Relaxed structures: In0.3125Ga0.6875As0.4375P0.5625/In0.4375Al0.5625P on GaAs(001)

Each layer is strained to the substrate's lattice, and an alloy is one quasirandom cell.

A superlattice of the two layers (Al14As11Ga15In19P37), relaxed in r2SCAN:
96
Lattice="7.9917 0 0 0 7.9917 0 0 0 33.9465" pbc="T T T"
Ga 7.954 3.99 0.593
In 7.981 7.99 0.601
Ga 4.033 3.998 0.706
Ga 4.002 7.983 0.689
P 1.957 4.001 1.885
P 6.038 3.938 2.039
P 2.071 7.983 2.006
As 5.926 0.075 2.178
In 1.979 2.035 3.456
Ga 6.018 2.094 3.541
In 1.947 5.955 3.484
In 6.053 5.919 3.615
As 4.06 2.124 4.984
As 7.935 2.005 5.073
As 3.956 5.894 5.086
P 0.048 5.994 5.154
In 3.963 0.037 6.517
Ga 0.047 4.036 6.474
Ga 3.944 3.984 6.525
Ga 0.036 7.955 6.489
P 1.987 3.993 7.854
As 5.998 4.009 7.854
P 1.888 7.99 7.963
As 6.101 7.977 7.976
Ga 1.933 2.037 9.204
Ga 6.054 2.039 9.282
Ga 1.982 5.949 9.252
Ga 6.001 5.95 9.327
As 3.971 2.001 10.582
P 0.021 2.118 10.585
P 0.005 5.872 10.606
P 3.985 5.975 10.61
Ga 3.959 7.949 11.945
In 0.031 0.011 11.969
Ga 0.001 3.981 12.024
Ga 3.992 4.02 11.984
P 5.968 3.916 13.343
P 2.017 4.008 13.298
As 5.878 0.081 13.423
P 2.114 7.969 13.368
In 2.08 2.012 14.834
Ga 5.923 2.062 14.838
In 5.978 5.934 14.872
In 2.032 5.971 14.885
As 7.902 2.005 16.236
P 7.99 5.986 16.339
As 4.094 2.015 16.484
As 4.019 5.986 16.554
Al 4.035 0.008 17.922
Al 4.024 3.993 17.921
In 7.963 4.011 17.87
In 7.95 7.974 17.856
P 2.093 4.068 19.254
P 2.081 7.92 19.261
P 5.909 0.006 19.38
P 5.896 3.992 19.355
Al 2.042 5.983 20.631
In 2.038 2.008 20.712
Al 5.956 2.015 20.682
Al 5.953 5.979 20.663
P 0.006 5.896 21.897
P 7.876 2.095 22.042
P 3.993 5.995 22.025
P 4.119 1.997 22.161
Al 4.023 4.032 23.392
Al 7.957 4.037 23.383
In 7.952 7.949 23.395
Al 4.027 7.956 23.394
P 2.004 4 24.637
P 2.105 0.001 24.728
P 5.979 4.113 24.752
P 5.875 7.882 24.845
In 2.057 2.022 26.22
In 5.941 2.021 26.218
In 2.056 5.973 26.221
Al 5.947 5.977 26.22
P 7.887 5.992 27.534
P 0.003 1.997 27.658
P 4.115 5.982 27.729
P 3.999 2.002 27.853
Al 4.026 4.03 29.092
In 7.946 4.036 29.115
In 7.956 7.948 29.116
Al 4.027 7.95 29.106
P 2.11 4.127 30.444
P 2.103 7.861 30.483
P 5.863 4 30.569
P 5.882 7.984 30.591
In 2.067 2.019 31.832
Al 5.93 2.01 31.876
Al 2.057 5.97 31.904
Al 5.939 5.978 31.888
P 7.903 2.092 33.146
P 7.978 5.895 33.114
P 4.017 5.987 33.302
P 4.089 1.999 33.352
